Relaxed structures: Ti4Ni2P3

Films of Ti4Ni2P3 with (010) faces were cut to different thicknesses. Each has the bulk's composition, and bare surfaces. Indices refer to the conventional cell of the ordered crystal (Amm2). On the hexagonal axes of the simpler crystal in which Ti and Ni aren't told apart, (010) is of the type {10-10}. The in-plane lattice was held at the bulk's, and all atoms relaxed.

The (010) surface of Ti4Ni2P3 (Amm2), 5.4 Å film, relaxed in r2SCAN:
9
Lattice="6.315 0 0 0 3.46 0 0 0 17.3872" pbc="T T F"
Ti 0.844 0 6.639
P 2.694 1.73 6.842
Ni 4.935 1.73 7.39
Ti 3.131 0 8.694
P 5.515 0 8.694
Ti 0.937 1.73 8.694
Ni 4.935 1.73 9.997
P 2.694 1.73 10.545
Ti 0.844 0 10.748

The (010) surface of Ti4Ni2P3 (Amm2), 5.4 Å film, relaxed in PBEsol:
9
Lattice="6.2747 0 0 0 3.4354 0 0 0 17.3872" pbc="T T F"
Ti 0.832 0 6.641
P 2.673 1.718 6.851
Ni 4.9 1.718 7.39
Ti 3.11 0 8.694
P 5.499 0 8.694
Ti 0.944 1.718 8.694
Ni 4.9 1.718 9.997
P 2.673 1.718 10.536
Ti 0.832 0 10.746

The (010) surface of Ti4Ni2P3 (Amm2), 5.4 Å film, relaxed in r2SCAN+rVV10:
9
Lattice="6.3016 0 0 0 3.4524 0 0 0 17.3872" pbc="T T F"
Ti 0.835 0 6.634
P 2.69 1.726 6.841
Ni 4.928 1.726 7.389
Ti 3.124 0 8.694
P 5.506 0 8.694
Ti 0.939 1.726 8.694
Ni 4.928 1.726 9.998
P 2.69 1.726 10.546
Ti 0.835 0 10.753

The (010) surface of Ti4Ni2P3 (Amm2), 10.7 Å film, relaxed in r2SCAN:
18
Lattice="6.315 0 0 0 3.46 0 0 0 22.7392" pbc="T T F"
Ti 0.898 0 6.598
P 2.716 1.73 6.82
Ni 4.926 1.73 7.463
Ti 3.142 0 8.685
P 5.563 0 8.684
Ti 0.962 1.73 8.664
Ni 4.951 1.73 10.084
P 2.633 1.73 10.502
Ti 0.738 0 10.859
Ti 3.895 0 11.88
P 5.79 1.73 12.237
Ni 1.793 1.73 12.655
P 2.406 0 14.055
Ti 6.3 0 14.054
Ti 4.12 1.73 14.075
Ni 1.769 1.73 15.277
P 5.873 1.73 15.92
Ti 4.056 0 16.141

The (010) surface of Ti4Ni2P3 (Amm2), 10.7 Å film, relaxed in PBEsol:
18
Lattice="6.2747 0 0 0 3.4354 0 0 0 22.7392" pbc="T T F"
Ti 0.878 0 6.623
P 2.695 1.718 6.844
Ni 4.889 1.718 7.475
Ti 3.124 0 8.703
P 5.542 0 8.7
Ti 0.963 1.718 8.677
Ni 4.921 1.718 10.086
P 2.616 1.718 10.506
Ti 0.732 0 10.866
Ti 3.87 0 11.874
P 5.754 1.718 12.233
Ni 1.784 1.718 12.653
P 2.404 0 14.039
Ti 6.261 0 14.037
Ti 4.1 1.718 14.062
Ni 1.752 1.718 15.264
P 5.833 1.718 15.895
Ti 4.015 0 16.116

The (010) surface of Ti4Ni2P3 (Amm2), 10.7 Å film, relaxed in r2SCAN+rVV10:
18
Lattice="6.3016 0 0 0 3.4524 0 0 0 22.7392" pbc="T T F"
Ti 0.887 0 6.601
P 2.711 1.726 6.823
Ni 4.919 1.726 7.467
Ti 3.136 0 8.689
P 5.553 0 8.693
Ti 0.962 1.726 8.669
Ni 4.94 1.726 10.086
P 2.628 1.726 10.503
Ti 0.738 0 10.861
Ti 3.889 0 11.878
P 5.779 1.726 12.236
Ni 1.79 1.726 12.653
P 2.402 0 14.046
Ti 6.286 0 14.05
Ti 4.113 1.726 14.07
Ni 1.768 1.726 15.273
P 5.862 1.726 15.916
Ti 4.038 0 16.138

The (010) surface of Ti4Ni2P3 (Amm2), 16.1 Å film, relaxed in r2SCAN:
27
Lattice="6.315 0 0 0 3.46 0 0 0 28.0912" pbc="T T F"
Ti 0.909 0 6.594
P 2.726 1.73 6.806
Ni 4.935 1.73 7.457
Ti 3.152 0 8.663
P 5.575 0 8.675
Ti 0.973 1.73 8.654
Ni 4.96 1.73 10.079
P 2.634 1.73 10.484
Ti 0.758 0 10.848
Ti 3.897 0 11.845
P 5.794 1.73 12.222
Ni 1.785 1.73 12.683
P 2.434 0 14.046
Ti 6.302 0 14.046
Ti 4.127 1.73 14.046
Ni 1.785 1.73 15.408
P 5.794 1.73 15.869
Ti 3.897 0 16.246
Ti 0.758 0 17.243
P 2.634 1.73 17.607
Ni 4.96 1.73 18.012
Ti 3.152 0 19.428
P 5.575 0 19.416
Ti 0.973 1.73 19.438
Ni 4.935 1.73 20.635
P 2.726 1.73 21.286
Ti 0.909 0 21.498

The (010) surface of Ti4Ni2P3 (Amm2), 16.1 Å film, relaxed in PBEsol:
27
Lattice="6.2747 0 0 0 3.4354 0 0 0 28.0912" pbc="T T F"
Ti 0.885 0 6.634
P 2.704 1.718 6.848
Ni 4.898 1.718 7.484
Ti 3.133 0 8.702
P 5.552 0 8.708
Ti 0.973 1.718 8.684
Ni 4.93 1.718 10.097
P 2.617 1.718 10.507
Ti 0.753 0 10.873
Ti 3.872 0 11.858
P 5.756 1.718 12.234
Ni 1.776 1.718 12.694
P 2.429 0 14.046
Ti 6.263 0 14.046
Ti 4.104 1.718 14.046
Ni 1.776 1.718 15.397
P 5.756 1.718 15.857
Ti 3.872 0 16.234
Ti 0.753 0 17.218
P 2.617 1.718 17.584
Ni 4.93 1.718 17.995
Ti 3.133 0 19.39
P 5.552 0 19.383
Ti 0.973 1.718 19.407
Ni 4.898 1.718 20.607
P 2.704 1.718 21.244
Ti 0.885 0 21.457

The (010) surface of Ti4Ni2P3 (Amm2), 16.1 Å film, relaxed in r2SCAN+rVV10:
27
Lattice="6.3016 0 0 0 3.4524 0 0 0 28.0912" pbc="T T F"
Ti 0.897 0 6.602
P 2.721 1.726 6.815
Ni 4.927 1.726 7.466
Ti 3.145 0 8.675
P 5.564 0 8.691
Ti 0.972 1.726 8.664
Ni 4.95 1.726 10.087
P 2.629 1.726 10.492
Ti 0.758 0 10.856
Ti 3.89 0 11.849
P 5.782 1.726 12.226
Ni 1.782 1.726 12.686
P 2.43 0 14.046
Ti 6.289 0 14.046
Ti 4.119 1.726 14.046
Ni 1.782 1.726 15.405
P 5.782 1.726 15.866
Ti 3.89 0 16.242
Ti 0.758 0 17.235
P 2.629 1.726 17.599
Ni 4.95 1.726 18.005
Ti 3.145 0 19.416
P 5.564 0 19.4
Ti 0.972 1.726 19.427
Ni 4.927 1.726 20.625
P 2.721 1.726 21.276
Ti 0.897 0 21.489

The (010) surface of Ti4Ni2P3 (Amm2), 21.4 Å film, relaxed in r2SCAN:
36
Lattice="6.315 0 0 0 3.46 0 0 0 33.4432" pbc="T T F"
Ti 0.913 0 6.579
P 2.731 1.73 6.789
Ni 4.939 1.73 7.442
Ti 3.157 0 8.643
Ti 0.976 1.73 8.636
P 5.579 0 8.66
Ni 4.963 1.73 10.065
P 2.639 1.73 10.465
Ti 0.764 0 10.829
Ti 3.9 0 11.83
P 5.8 1.73 12.204
Ni 1.793 1.73 12.668
P 2.443 0 14.033
Ti 6.308 0 14.025
Ti 4.136 1.73 14.032
Ni 1.792 1.73 15.402
P 5.791 1.73 15.852
Ti 3.908 0 16.237
Ti 0.751 0 17.207
P 2.633 1.73 17.591
Ni 4.949 1.73 18.041
Ti 3.151 0 19.419
P 5.6 0 19.411
Ti 0.978 1.73 19.412
Ni 4.951 1.73 20.775
P 2.643 1.73 21.24
Ti 0.743 0 21.614
Ti 3.922 0 22.614
P 5.796 1.73 22.978
Ni 1.806 1.73 23.378
Ti 0 0 24.801
P 2.422 0 24.783
Ti 4.133 1.73 24.807
Ni 1.781 1.73 26.002
P 5.888 1.73 26.655
Ti 4.07 0 26.865

The (010) surface of Ti4Ni2P3 (Amm2), 21.4 Å film, relaxed in PBEsol:
36
Lattice="6.2747 0 0 0 3.4354 0 0 0 33.4432" pbc="T T F"
Ti 0.889 0 6.637
P 2.708 1.718 6.849
Ni 4.901 1.718 7.487
Ti 3.136 0 8.7
P 5.555 0 8.711
Ti 0.975 1.718 8.685
Ni 4.932 1.718 10.099
P 2.621 1.718 10.507
Ti 0.757 0 10.873
Ti 3.875 0 11.86
P 5.762 1.718 12.234
Ni 1.783 1.718 12.697
Ti 6.269 0 14.043
Ti 4.114 1.718 14.049
P 2.437 0 14.05
Ni 1.781 1.718 15.406
P 5.754 1.718 15.859
Ti 3.884 0 16.241
Ti 0.747 0 17.202
P 2.616 1.718 17.584
Ni 4.919 1.718 18.037
Ti 3.132 0 19.4
P 5.574 0 19.393
Ti 0.977 1.718 19.394
Ni 4.92 1.718 20.746
P 2.624 1.718 21.209
Ti 0.738 0 21.583
Ti 3.894 0 22.571
P 5.758 1.718 22.936
Ni 1.795 1.718 23.344
P 2.418 0 24.733
Ti 6.274 0 24.743
Ti 4.113 1.718 24.758
Ni 1.764 1.718 25.956
P 5.845 1.718 26.594
Ti 4.026 0 26.806

The (010) surface of Ti4Ni2P3 (Amm2), 21.4 Å film, relaxed in r2SCAN+rVV10:
36
Lattice="6.3016 0 0 0 3.4524 0 0 0 33.4432" pbc="T T F"
Ti 0.901 0 6.593
P 2.725 1.726 6.805
Ni 4.931 1.726 7.458
Ti 3.15 0 8.661
P 5.568 0 8.682
Ti 0.975 1.726 8.653
Ni 4.953 1.726 10.079
P 2.634 1.726 10.48
Ti 0.763 0 10.845
Ti 3.893 0 11.841
P 5.788 1.726 12.214
Ni 1.79 1.726 12.678
P 2.438 0 14.039
Ti 6.295 0 14.032
Ti 4.128 1.726 14.038
Ni 1.788 1.726 15.405
P 5.779 1.726 15.855
Ti 3.901 0 16.238
Ti 0.75 0 17.205
P 2.628 1.726 17.588
Ni 4.939 1.726 18.039
Ti 3.144 0 19.412
P 5.589 0 19.404
Ti 0.977 1.726 19.405
Ni 4.941 1.726 20.765
P 2.638 1.726 21.229
Ti 0.742 0 21.602
Ti 3.914 0 22.598
P 5.785 1.726 22.963
Ni 1.802 1.726 23.364
P 2.417 0 24.761
Ti 6.301 0 24.782
Ti 4.126 1.726 24.79
Ni 1.78 1.726 25.985
P 5.876 1.726 26.638
Ti 4.052 0 26.85
